Relaxed structures from a DFT study of Ru(PhEt)(chd) adsorbed on Ru(0001) precovered with 5.0 H per nm²

They can include metastable forms and reference structures, such as a clean host or a free molecule. Learned potentials proposed many of the starting structures, and made any amorphous part.

A slab (C14H26Ru101), relaxed in rev-vdW-DF2 with the first 50 atoms held:
141
Lattice="13.5531 0 0 -6.7765 11.7373 0 0 0 27.5" pbc="T T F"
Ru 0 1.565 6
Ru 2.711 1.565 6
Ru 5.421 1.565 6
Ru 8.132 1.565 6
Ru 10.842 1.565 6
Ru -1.355 3.912 6
Ru 1.355 3.912 6
Ru 4.066 3.912 6
Ru 6.777 3.912 6
Ru 9.487 3.912 6
Ru -2.711 6.26 6
Ru 0 6.26 6
Ru 2.711 6.26 6
Ru 5.421 6.26 6
Ru 8.132 6.26 6
Ru -4.066 8.607 6
Ru -1.355 8.607 6
Ru 1.355 8.607 6
Ru 4.066 8.607 6
Ru 6.776 8.607 6
Ru -5.421 10.955 6
Ru -2.711 10.955 6
Ru 0 10.955 6
Ru 2.711 10.955 6
Ru 5.421 10.955 6
Ru 1.355 0.782 8.138
Ru 4.066 0.782 8.138
Ru 6.777 0.782 8.138
Ru 9.487 0.782 8.138
Ru 12.198 0.782 8.138
Ru 0 3.13 8.138
Ru 2.711 3.13 8.138
Ru 5.421 3.13 8.138
Ru 8.132 3.13 8.138
Ru 10.843 3.13 8.138
Ru -1.355 5.477 8.138
Ru 1.355 5.477 8.138
Ru 4.066 5.477 8.138
Ru 6.777 5.477 8.138
Ru 9.487 5.477 8.138
Ru -2.711 7.825 8.138
Ru 0 7.825 8.138
Ru 2.711 7.825 8.138
Ru 5.421 7.825 8.138
Ru 8.132 7.825 8.138
Ru -4.066 10.172 8.138
Ru -1.355 10.172 8.138
Ru 1.355 10.172 8.138
Ru 4.066 10.172 8.138
Ru 6.777 10.172 8.138
Ru 0 1.563 10.269
Ru 2.709 1.567 10.272
Ru 5.426 1.561 10.27
Ru 8.125 1.567 10.261
Ru 10.843 1.563 10.27
Ru -1.349 3.915 10.268
Ru 1.347 3.91 10.277
Ru 4.064 3.908 10.274
Ru 6.778 3.911 10.273
Ru 9.489 3.914 10.26
Ru -2.708 6.261 10.278
Ru -0.009 6.252 10.277
Ru 2.711 6.265 10.272
Ru 5.424 6.26 10.272
Ru 8.136 6.26 10.276
Ru -4.062 8.601 10.268
Ru -1.352 8.61 10.265
Ru 1.348 8.61 10.267
Ru 4.066 8.6 10.261
Ru 6.774 8.613 10.252
Ru -5.419 10.953 10.275
Ru -2.712 10.956 10.264
Ru 0 10.952 10.267
Ru 2.713 10.958 10.266
Ru 5.424 10.955 10.282
Ru 1.356 0.747 12.345
Ru 12.222 0.729 12.343
Ru 9.456 0.765 12.34
Ru 2.71 3.138 12.342
Ru 8.135 3.117 12.341
Ru 10.836 3.127 12.332
Ru 1.393 5.495 12.322
Ru 9.433 5.489 12.339
Ru 0.001 7.838 12.339
Ru 2.711 7.844 12.341
Ru 5.444 7.847 12.347
Ru 8.108 7.834 12.345
Ru -2.708 7.861 12.348
Ru -4.064 10.161 12.348
Ru 4.068 10.159 12.348
Ru 6.781 10.162 12.333
Ru 4.067 0.768 12.373
Ru 6.8 0.76 12.354
Ru 0.033 3.112 12.403
Ru 5.427 3.133 12.403
Ru -1.342 5.498 12.398
Ru 4.066 5.49 12.368
Ru 6.798 5.485 12.353
Ru -1.363 10.182 12.352
Ru 1.367 10.173 12.35
H 4.073 2.347 13.428
H 6.807 2.336 13.433
H 5.42 4.706 13.43
H -4.082 7.088 13.414
H 4.053 7.072 13.421
H 0.003 9.386 13.43
H -4.069 11.702 13.441
H 4.031 11.706 13.42
H 1.618 5.976 14.387
C -1.154 2.511 14.534
C 11.096 3.172 14.537
C -2.462 4.631 14.555
H 12.432 1.429 14.709
C 0.091 3.264 14.677
H 10.139 5.144 14.729
C -1.223 5.397 14.682
H 10.193 2.611 14.794
H 0.976 2.704 14.985
C 0.011 4.682 15.024
H -1.309 6.441 14.995
H 2.798 3.954 15.278
C 1.241 5.48 15.335
H 0.946 6.349 15.949
C 2.407 4.727 15.958
H 3.236 5.42 16.159
Ru -1.371 3.852 16.404
H 2.119 4.247 16.905
H -3.07 5.657 17.746
H -0.726 1.487 17.818
H 10.344 1.53 18.008
C -1.26 2.426 18.002
H 9.21 3.547 18.034
C -2.546 4.719 17.965
C -0.455 3.573 18.311
C -1.149 4.82 18.285
H 0.629 3.53 18.431
H -0.617 5.77 18.377
C 10.902 2.278 18.592
C 10.155 3.629 18.592
H 10.98 1.869 19.617
H 9.879 3.927 19.62

A slab (C14H26Ru101), relaxed in rev-vdW-DF2 with the first 50 atoms held:
141
Lattice="13.5531 0 0 -6.7765 11.7373 0 0 0 27.5" pbc="T T F"
Ru 0 1.565 6
Ru 2.711 1.565 6
Ru 5.421 1.565 6
Ru 8.132 1.565 6
Ru 10.842 1.565 6
Ru -1.355 3.912 6
Ru 1.355 3.912 6
Ru 4.066 3.912 6
Ru 6.777 3.912 6
Ru 9.487 3.912 6
Ru -2.711 6.26 6
Ru 0 6.26 6
Ru 2.711 6.26 6
Ru 5.421 6.26 6
Ru 8.132 6.26 6
Ru -4.066 8.607 6
Ru -1.355 8.607 6
Ru 1.355 8.607 6
Ru 4.066 8.607 6
Ru 6.776 8.607 6
Ru -5.421 10.955 6
Ru -2.711 10.955 6
Ru 0 10.955 6
Ru 2.711 10.955 6
Ru 5.421 10.955 6
Ru 1.355 0.782 8.138
Ru 4.066 0.782 8.138
Ru 6.777 0.782 8.138
Ru 9.487 0.782 8.138
Ru 12.198 0.782 8.138
Ru 0 3.13 8.138
Ru 2.711 3.13 8.138
Ru 5.421 3.13 8.138
Ru 8.132 3.13 8.138
Ru 10.843 3.13 8.138
Ru -1.355 5.477 8.138
Ru 1.355 5.477 8.138
Ru 4.066 5.477 8.138
Ru 6.777 5.477 8.138
Ru 9.487 5.477 8.138
Ru -2.711 7.825 8.138
Ru 0 7.825 8.138
Ru 2.711 7.825 8.138
Ru 5.421 7.825 8.138
Ru 8.132 7.825 8.138
Ru -4.066 10.172 8.138
Ru -1.355 10.172 8.138
Ru 1.355 10.172 8.138
Ru 4.066 10.172 8.138
Ru 6.777 10.172 8.138
Ru 0.006 1.562 10.27
Ru 2.709 1.564 10.267
Ru 5.422 1.562 10.277
Ru 8.126 1.562 10.258
Ru 10.841 1.564 10.269
Ru -1.349 3.917 10.267
Ru 1.345 3.911 10.278
Ru 4.065 3.906 10.267
Ru 6.778 3.91 10.275
Ru 9.49 3.916 10.265
Ru -2.707 6.262 10.265
Ru -0.007 6.251 10.276
Ru 2.714 6.259 10.278
Ru 5.417 6.263 10.264
Ru 8.133 6.254 10.276
Ru -4.062 8.607 10.279
Ru -1.355 8.606 10.274
Ru 1.349 8.608 10.269
Ru 4.066 8.6 10.261
Ru 6.78 8.611 10.261
Ru -5.424 10.955 10.272
Ru -2.708 10.952 10.265
Ru 0.002 10.953 10.261
Ru 2.715 10.958 10.266
Ru 5.418 10.957 10.276
Ru 12.222 0.734 12.34
Ru 1.38 0.759 12.329
Ru 9.457 0.764 12.342
Ru 2.719 3.125 12.337
Ru 10.844 3.126 12.329
Ru 1.394 5.497 12.325
Ru 4.086 5.47 12.344
Ru 6.763 5.498 12.349
Ru 9.453 5.53 12.338
Ru -2.72 7.827 12.348
Ru 0.02 7.831 12.34
Ru 2.713 7.838 12.342
Ru 5.435 7.829 12.346
Ru 1.37 10.176 12.349
Ru 4.065 10.159 12.346
Ru 4.048 0.772 12.353
Ru 6.786 0.765 12.353
Ru 0.03 3.11 12.403
Ru 5.415 3.139 12.375
Ru 8.126 3.109 12.364
Ru -1.348 5.505 12.408
Ru 8.123 7.811 12.352
Ru -4.072 10.188 12.375
Ru -1.347 10.192 12.375
Ru 6.771 10.177 12.351
H 6.808 2.334 13.432
H 4.046 2.364 13.435
H 8.124 4.699 13.409
H 4.074 7.054 13.422
H -2.708 9.418 13.429
H 0.034 9.399 13.431
H 8.098 9.391 13.427
H 4.035 11.709 13.418
H 1.703 5.918 14.401
C -1.2 2.555 14.538
C 11.077 3.269 14.53
C -2.418 4.73 14.542
H 12.342 1.473 14.712
C 0.075 3.257 14.683
H 10.208 5.286 14.72
C -1.149 5.443 14.682
H 10.15 2.749 14.79
H 0.936 2.662 14.989
C 0.052 4.677 15.029
H -1.191 6.489 14.996
H 2.812 3.85 15.27
C 1.31 5.428 15.346
C 2.448 4.628 15.96
H 1.046 6.301 15.968
H 3.301 5.289 16.172
Ru -1.367 3.895 16.401
H 2.14 4.147 16.899
H -3.028 5.732 17.747
H -0.775 1.513 17.805
H 10.297 1.607 17.993
C -1.289 2.462 17.993
H 9.207 3.647 18.018
C -2.526 4.783 17.963
C -0.46 3.59 18.307
C -1.128 4.852 18.285
H 0.623 3.524 18.428
H -0.575 5.79 18.383
C 10.869 2.342 18.58
C 10.151 3.708 18.582
H 10.937 1.93 19.603
H 9.874 4.007 19.61

A slab (C14H26Ru101), relaxed in rev-vdW-DF2 with the first 50 atoms held:
141
Lattice="13.5531 0 0 -6.7765 11.7373 0 0 0 27.5" pbc="T T F"
Ru 0 1.565 6
Ru 2.711 1.565 6
Ru 5.421 1.565 6
Ru 8.132 1.565 6
Ru 10.842 1.565 6
Ru -1.355 3.912 6
Ru 1.355 3.912 6
Ru 4.066 3.912 6
Ru 6.777 3.912 6
Ru 9.487 3.912 6
Ru -2.711 6.26 6
Ru 0 6.26 6
Ru 2.711 6.26 6
Ru 5.421 6.26 6
Ru 8.132 6.26 6
Ru -4.066 8.607 6
Ru -1.355 8.607 6
Ru 1.355 8.607 6
Ru 4.066 8.607 6
Ru 6.776 8.607 6
Ru -5.421 10.955 6
Ru -2.711 10.955 6
Ru 0 10.955 6
Ru 2.711 10.955 6
Ru 5.421 10.955 6
Ru 1.355 0.782 8.138
Ru 4.066 0.782 8.138
Ru 6.777 0.782 8.138
Ru 9.487 0.782 8.138
Ru 12.198 0.782 8.138
Ru 0 3.13 8.138
Ru 2.711 3.13 8.138
Ru 5.421 3.13 8.138
Ru 8.132 3.13 8.138
Ru 10.843 3.13 8.138
Ru -1.355 5.477 8.138
Ru 1.355 5.477 8.138
Ru 4.066 5.477 8.138
Ru 6.777 5.477 8.138
Ru 9.487 5.477 8.138
Ru -2.711 7.825 8.138
Ru 0 7.825 8.138
Ru 2.711 7.825 8.138
Ru 5.421 7.825 8.138
Ru 8.132 7.825 8.138
Ru -4.066 10.172 8.138
Ru -1.355 10.172 8.138
Ru 1.355 10.172 8.138
Ru 4.066 10.172 8.138
Ru 6.777 10.172 8.138
Ru 0.002 1.563 10.272
Ru 2.714 1.567 10.267
Ru 5.423 1.559 10.269
Ru 8.129 1.567 10.257
Ru 10.843 1.562 10.266
Ru -1.35 3.915 10.264
Ru 1.346 3.909 10.281
Ru 4.065 3.908 10.275
Ru 6.776 3.913 10.266
Ru 9.483 3.913 10.262
Ru -2.708 6.261 10.275
Ru -0.008 6.25 10.278
Ru 2.711 6.261 10.276
Ru 5.423 6.259 10.275
Ru 8.136 6.258 10.28
Ru -4.059 8.609 10.273
Ru -1.352 8.608 10.261
Ru 1.346 8.61 10.263
Ru 4.065 8.608 10.262
Ru 6.777 8.609 10.267
Ru -5.417 10.952 10.277
Ru -2.71 10.954 10.252
Ru -0.002 10.956 10.274
Ru 2.714 10.958 10.267
Ru 5.419 10.957 10.272
Ru 12.221 0.737 12.325
Ru 1.381 0.757 12.327
Ru 6.786 0.796 12.333
Ru 9.458 0.782 12.346
Ru 2.713 3.12 12.342
Ru 8.114 3.11 12.319
Ru 10.828 3.117 12.33
Ru 1.39 5.494 12.324
Ru 9.458 5.475 12.34
Ru -2.691 7.847 12.347
Ru 0.001 7.839 12.337
Ru 2.714 7.827 12.336
Ru -1.369 10.178 12.348
Ru 4.059 0.767 12.35
Ru 0.03 3.105 12.399
Ru 5.442 3.122 12.376
Ru 6.794 5.448 12.377
Ru -1.341 5.493 12.398
Ru 4.048 5.474 12.369
Ru 8.131 7.829 12.401
Ru 5.408 7.857 12.369
Ru -4.051 10.2 12.353
Ru 1.357 10.169 12.376
Ru 4.085 10.17 12.355
Ru 6.761 10.202 12.351
H 4.078 2.314 13.424
H 5.44 4.665 13.434
H -4.05 7.072 13.419
H 4.024 7.071 13.436
H 6.786 7.056 13.417
H -5.426 9.416 13.416
H -0.003 9.389 13.442
H 2.721 10.979 13.434
H 1.601 5.896 14.408
C -1.218 2.458 14.509
C 11.043 3.141 14.532
C -2.492 4.599 14.554
H 12.346 1.37 14.673
C 0.04 3.189 14.669
H 10.118 5.126 14.734
C -1.24 5.345 14.687
H 10.132 2.592 14.783
H 0.913 2.613 14.978
C -0.019 4.607 15.023
H -1.309 6.388 15.008
H 2.757 3.84 15.255
C 1.221 5.386 15.346
C 2.379 4.606 15.951
H 0.937 6.245 15.978
H 3.218 5.285 16.162
Ru -1.414 3.79 16.4
H 2.086 4.112 16.889
H 12.719 1.398 17.796
H -3.065 5.628 17.753
H 10.238 1.509 17.982
C -1.342 2.35 17.988
H 9.157 3.554 18.036
C -2.567 4.675 17.967
C -0.506 3.472 18.304
C -1.167 4.738 18.286
H 0.577 3.399 18.422
H -0.61 5.672 18.386
C 10.816 2.235 18.575
C 10.107 3.605 18.59
H 10.881 1.812 19.595
H 9.844 3.903 19.622

A slab (C14H26Ru101), relaxed in rev-vdW-DF2 with the first 50 atoms held:
141
Lattice="13.5531 0 0 -6.7765 11.7373 0 0 0 27.5" pbc="T T F"
Ru 0 1.565 6
Ru 2.711 1.565 6
Ru 5.421 1.565 6
Ru 8.132 1.565 6
Ru 10.842 1.565 6
Ru -1.355 3.912 6
Ru 1.355 3.912 6
Ru 4.066 3.912 6
Ru 6.777 3.912 6
Ru 9.487 3.912 6
Ru -2.711 6.26 6
Ru 0 6.26 6
Ru 2.711 6.26 6
Ru 5.421 6.26 6
Ru 8.132 6.26 6
Ru -4.066 8.607 6
Ru -1.355 8.607 6
Ru 1.355 8.607 6
Ru 4.066 8.607 6
Ru 6.776 8.607 6
Ru -5.421 10.955 6
Ru -2.711 10.955 6
Ru 0 10.955 6
Ru 2.711 10.955 6
Ru 5.421 10.955 6
Ru 1.355 0.782 8.138
Ru 4.066 0.782 8.138
Ru 6.777 0.782 8.138
Ru 9.487 0.782 8.138
Ru 12.198 0.782 8.138
Ru 0 3.13 8.138
Ru 2.711 3.13 8.138
Ru 5.421 3.13 8.138
Ru 8.132 3.13 8.138
Ru 10.843 3.13 8.138
Ru -1.355 5.477 8.138
Ru 1.355 5.477 8.138
Ru 4.066 5.477 8.138
Ru 6.777 5.477 8.138
Ru 9.487 5.477 8.138
Ru -2.711 7.825 8.138
Ru 0 7.825 8.138
Ru 2.711 7.825 8.138
Ru 5.421 7.825 8.138
Ru 8.132 7.825 8.138
Ru -4.066 10.172 8.138
Ru -1.355 10.172 8.138
Ru 1.355 10.172 8.138
Ru 4.066 10.172 8.138
Ru 6.777 10.172 8.138
Ru -0.004 1.565 10.273
Ru 2.708 1.566 10.263
Ru 5.426 1.566 10.271
Ru 8.131 1.558 10.251
Ru 10.841 1.559 10.262
Ru -1.348 3.919 10.266
Ru 1.349 3.908 10.284
Ru 4.064 3.91 10.263
Ru 6.774 3.911 10.27
Ru 9.488 3.913 10.27
Ru -0.01 6.249 10.276
Ru -2.702 6.264 10.271
Ru 2.713 6.263 10.274
Ru 5.417 6.259 10.253
Ru 8.132 6.261 10.277
Ru -4.064 8.603 10.27
Ru -1.355 8.604 10.265
Ru 1.354 8.604 10.273
Ru 4.065 8.605 10.265
Ru 6.775 8.608 10.261
Ru -5.416 10.958 10.268
Ru -2.715 10.958 10.266
Ru -0.001 10.956 10.27
Ru 2.709 10.961 10.261
Ru 5.423 10.954 10.284
Ru 12.214 0.747 12.325
Ru 1.367 0.76 12.338
Ru 9.454 0.779 12.342
Ru 2.737 3.14 12.319
Ru 8.118 3.11 12.332
Ru 10.842 3.114 12.326
Ru 1.406 5.502 12.325
Ru 4.064 5.463 12.346
Ru 9.456 5.502 12.328
Ru 0.004 7.834 12.338
Ru 2.706 7.819 12.326
Ru -1.343 10.166 12.339
Ru 6.769 10.179 12.344
Ru 4.063 0.783 12.376
Ru 6.782 0.794 12.358
Ru 0.033 3.111 12.39
Ru 5.41 3.131 12.358
Ru -1.35 5.501 12.418
Ru 6.782 5.474 12.367
Ru -2.713 7.845 12.354
Ru 5.426 7.825 12.368
Ru 8.14 7.834 12.354
Ru -4.062 10.168 12.372
Ru 1.36 10.171 12.374
Ru 4.068 10.168 12.374
H 5.412 1.565 13.443
H 8.109 4.67 13.433
H 5.409 6.25 13.433
H 0.003 9.386 13.448
H 2.712 10.983 13.45
H -4.057 8.604 13.459
H 5.422 9.388 13.45
H -4.073 11.735 13.461
H 1.748 5.781 14.439
C -1.306 2.52 14.499
C 11.013 3.303 14.519
C -2.404 4.761 14.541
H 12.177 1.435 14.666
C 0.007 3.153 14.659
C -1.097 5.404 14.686
H 10.253 5.361 14.735
H 10.062 2.833 14.782
H 0.831 2.506 14.964
C 0.059 4.569 15.023
H -1.081 6.446 15.014
H 2.79 3.619 15.115
C 1.356 5.244 15.358
C 2.47 4.349 15.879
H 3.355 4.951 16.128
H 1.145 6.077 16.05
Ru -1.389 3.841 16.391
H 2.159 3.796 16.777
H 12.713 1.438 17.773
H -3.005 5.703 17.757
H 10.237 1.577 17.992
C -1.332 2.397 17.972
H 9.191 3.641 18.017
C -2.522 4.742 17.965
C -0.477 3.505 18.287
C -1.12 4.781 18.278
H 0.605 3.417 18.399
H -0.548 5.706 18.379
C 10.829 2.302 18.572
C 10.136 3.681 18.58
H 10.899 1.889 19.595
H 9.866 3.982 19.61

A slab (C14H26Ru101), relaxed in rev-vdW-DF2 with the first 50 atoms held:
141
Lattice="13.5531 0 0 -6.7765 11.7373 0 0 0 27.5" pbc="T T F"
Ru 0 1.565 6
Ru 2.711 1.565 6
Ru 5.421 1.565 6
Ru 8.132 1.565 6
Ru 10.842 1.565 6
Ru -1.355 3.912 6
Ru 1.355 3.912 6
Ru 4.066 3.912 6
Ru 6.777 3.912 6
Ru 9.487 3.912 6
Ru -2.711 6.26 6
Ru 0 6.26 6
Ru 2.711 6.26 6
Ru 5.421 6.26 6
Ru 8.132 6.26 6
Ru -4.066 8.607 6
Ru -1.355 8.607 6
Ru 1.355 8.607 6
Ru 4.066 8.607 6
Ru 6.776 8.607 6
Ru -5.421 10.955 6
Ru -2.711 10.955 6
Ru 0 10.955 6
Ru 2.711 10.955 6
Ru 5.421 10.955 6
Ru 1.355 0.782 8.138
Ru 4.066 0.782 8.138
Ru 6.777 0.782 8.138
Ru 9.487 0.782 8.138
Ru 12.198 0.782 8.138
Ru 0 3.13 8.138
Ru 2.711 3.13 8.138
Ru 5.421 3.13 8.138
Ru 8.132 3.13 8.138
Ru 10.843 3.13 8.138
Ru -1.355 5.477 8.138
Ru 1.355 5.477 8.138
Ru 4.066 5.477 8.138
Ru 6.777 5.477 8.138
Ru 9.487 5.477 8.138
Ru -2.711 7.825 8.138
Ru 0 7.825 8.138
Ru 2.711 7.825 8.138
Ru 5.421 7.825 8.138
Ru 8.132 7.825 8.138
Ru -4.066 10.172 8.138
Ru -1.355 10.172 8.138
Ru 1.355 10.172 8.138
Ru 4.066 10.172 8.138
Ru 6.777 10.172 8.138
Ru -0.003 1.561 10.256
Ru 2.707 1.562 10.279
Ru 5.423 1.564 10.254
Ru 8.13 1.557 10.288
Ru 10.848 1.564 10.255
Ru -1.356 3.912 10.281
Ru 1.359 3.911 10.274
Ru 4.068 3.913 10.272
Ru 6.776 3.914 10.281
Ru 9.487 3.908 10.284
Ru -2.706 6.253 10.254
Ru 0.004 6.258 10.269
Ru 2.711 6.266 10.253
Ru 5.418 6.258 10.262
Ru 8.133 6.262 10.261
Ru -4.064 8.603 10.266
Ru -1.353 8.606 10.281
Ru 1.359 8.599 10.261
Ru 4.065 8.607 10.275
Ru 6.778 8.607 10.272
Ru -5.416 10.959 10.263
Ru -2.712 10.954 10.276
Ru 0.006 10.956 10.273
Ru 2.71 10.957 10.271
Ru 5.422 10.957 10.274
Ru 12.205 0.791 12.331
Ru 2.699 3.144 12.332
Ru 5.407 3.138 12.348
Ru 1.378 5.481 12.348
Ru 4.043 5.489 12.347
Ru -2.707 7.813 12.349
Ru 0.012 7.828 12.335
Ru 2.704 7.822 12.333
Ru 8.129 7.832 12.333
Ru -1.328 10.125 12.342
Ru 1.373 10.137 12.346
Ru 1.327 0.794 12.352
Ru 4.09 0.815 12.38
Ru 6.777 0.784 12.362
Ru 9.512 0.79 12.353
Ru 0.018 3.102 12.352
Ru 8.146 3.114 12.363
Ru 10.846 3.092 12.359
Ru -1.345 5.493 12.374
Ru 6.783 5.507 12.371
Ru 9.487 5.493 12.372
Ru 5.427 7.82 12.351
Ru -4.091 10.143 12.375
Ru 4.065 10.174 12.353
Ru 6.786 10.171 12.354
H -2.711 4.716 13.413
H 0.027 4.703 13.415
H 5.41 4.756 13.411
H 8.134 4.758 13.423
H -2.731 9.352 13.426
H 5.422 9.393 13.429
H -4.136 11.706 13.392
H 1.412 11.714 13.397
H 4.18 1.011 14.305
H 7.677 2.764 14.649
C 5.262 1.059 14.658
H -1.242 10.593 14.876
H 5.089 3.166 15.182
H 2.704 3.373 15.222
C -0.902 11.59 15.185
C 5.692 2.265 15.347
H 8.683 0.911 15.571
C 7.163 2.482 15.608
H 2.056 4.881 15.889
H 1.158 3.368 16.097
C 2.167 3.805 16.085
C 6.81 0.083 16.243
C 7.812 1.216 16.185
H 1.815 1.229 16.344
H 7.297 3.352 16.269
Ru 4.804 0.837 16.734
H -4.277 10.617 16.814
H 0.372 10.923 16.773
C 2.587 1.04 17.092
H 8.198 1.408 17.198
C -3.791 11.437 17.347
C 2.923 3.569 17.39
H 3.862 4.148 17.387
C 3.267 2.131 17.699
H 2.33 3.966 18.235
C -2.748 11.171 18.274
H -2.417 10.147 18.448
C 4.311 1.85 18.647
C 4.678 0.516 18.934
H 4.845 2.678 19.117
H 5.509 0.317 19.612

A slab (C14H26Ru101), relaxed in rev-vdW-DF2 with the first 50 atoms held:
141
Lattice="13.5531 0 0 -6.7765 11.7373 0 0 0 27.5" pbc="T T F"
Ru 0 1.565 6
Ru 2.711 1.565 6
Ru 5.421 1.565 6
Ru 8.132 1.565 6
Ru 10.842 1.565 6
Ru -1.355 3.912 6
Ru 1.355 3.912 6
Ru 4.066 3.912 6
Ru 6.776 3.912 6
Ru 9.487 3.912 6
Ru -2.711 6.26 6
Ru 0 6.26 6
Ru 2.711 6.26 6
Ru 5.421 6.26 6
Ru 8.132 6.26 6
Ru -4.066 8.607 6
Ru -1.355 8.607 6
Ru 1.355 8.607 6
Ru 4.066 8.607 6
Ru 6.776 8.607 6
Ru -5.421 10.955 6
Ru -2.711 10.955 6
Ru 0 10.955 6
Ru 2.711 10.955 6
Ru 5.421 10.955 6
Ru 1.355 0.782 8.138
Ru 4.066 0.782 8.138
Ru 6.776 0.782 8.138
Ru 9.487 0.782 8.138
Ru 12.198 0.782 8.138
Ru 0 3.13 8.138
Ru 2.711 3.13 8.138
Ru 5.421 3.13 8.138
Ru 8.132 3.13 8.138
Ru 10.842 3.13 8.138
Ru -1.355 5.477 8.138
Ru 1.355 5.477 8.138
Ru 4.066 5.477 8.138
Ru 6.776 5.477 8.138
Ru 9.487 5.477 8.138
Ru -2.711 7.825 8.138
Ru 0 7.825 8.138
Ru 2.711 7.825 8.138
Ru 5.421 7.825 8.138
Ru 8.132 7.825 8.138
Ru -4.066 10.172 8.138
Ru -1.355 10.172 8.138
Ru 1.355 10.172 8.138
Ru 4.066 10.172 8.138
Ru 6.776 10.172 8.138
Ru -0.003 1.56 10.256
Ru 2.706 1.562 10.278
Ru 5.422 1.563 10.254
Ru 8.129 1.556 10.289
Ru 10.848 1.564 10.255
Ru -1.356 3.912 10.281
Ru 1.359 3.911 10.274
Ru 4.068 3.913 10.272
Ru 6.776 3.913 10.281
Ru 9.487 3.908 10.284
Ru -2.706 6.252 10.254
Ru 0.004 6.258 10.269
Ru 2.711 6.266 10.253
Ru 5.418 6.258 10.262
Ru 8.133 6.261 10.261
Ru -4.064 8.603 10.266
Ru -1.353 8.606 10.281
Ru 1.359 8.598 10.261
Ru 4.065 8.607 10.275
Ru 6.778 8.606 10.272
Ru -5.417 10.959 10.263
Ru -2.713 10.954 10.275
Ru 0.006 10.956 10.273
Ru 2.71 10.957 10.271
Ru 5.422 10.956 10.274
Ru 12.205 0.791 12.331
Ru 2.699 3.144 12.332
Ru 5.407 3.138 12.348
Ru 1.378 5.48 12.348
Ru 4.043 5.489 12.347
Ru -2.707 7.812 12.349
Ru 0.013 7.827 12.335
Ru 2.704 7.821 12.333
Ru 8.128 7.832 12.333
Ru -1.328 10.123 12.341
Ru 1.374 10.136 12.346
Ru 1.326 0.793 12.351
Ru 4.092 0.815 12.381
Ru 6.777 0.785 12.365
Ru 9.512 0.79 12.354
Ru 0.018 3.101 12.352
Ru 8.146 3.115 12.363
Ru 10.845 3.092 12.359
Ru -1.345 5.493 12.374
Ru 6.782 5.506 12.372
Ru 9.487 5.492 12.372
Ru 5.427 7.819 12.351
Ru -4.093 10.141 12.375
Ru 4.065 10.174 12.354
Ru 6.786 10.17 12.354
H -2.71 4.716 13.413
H 0.026 4.703 13.414
H 5.41 4.755 13.412
H 8.134 4.755 13.424
H -2.734 9.351 13.426
H 5.423 9.393 13.429
H -4.141 11.703 13.389
H 1.416 11.715 13.398
H 4.158 0.977 14.29
C 5.253 1.04 14.617
H 7.636 2.778 14.686
H -1.224 10.572 14.821
C -0.903 11.571 15.145
H 5.036 3.133 15.181
H 2.636 3.304 15.185
C 5.649 2.238 15.343
H 8.656 0.925 15.599
C 7.113 2.474 15.631
H 1.952 4.788 15.873
H 1.076 3.256 16.033
C 2.078 3.711 16.049
C 6.784 0.062 16.224
H 1.769 1.126 16.232
C 7.77 1.211 16.202
H 7.22 3.336 16.308
Ru 4.754 0.772 16.683
H -4.297 10.515 16.661
H 0.35 10.899 16.747
C 2.525 0.931 16.995
H 8.134 1.393 17.225
C -3.838 11.329 17.225
C 2.817 3.458 17.359
H 3.749 4.047 17.383
C 3.174 2.017 17.643
H 2.207 3.832 18.203
C -2.813 11.055 18.17
H -2.469 10.033 18.326
C 4.2 1.73 18.608
C 4.582 0.394 18.87
H 4.71 2.553 19.111
H 5.4 0.191 19.562
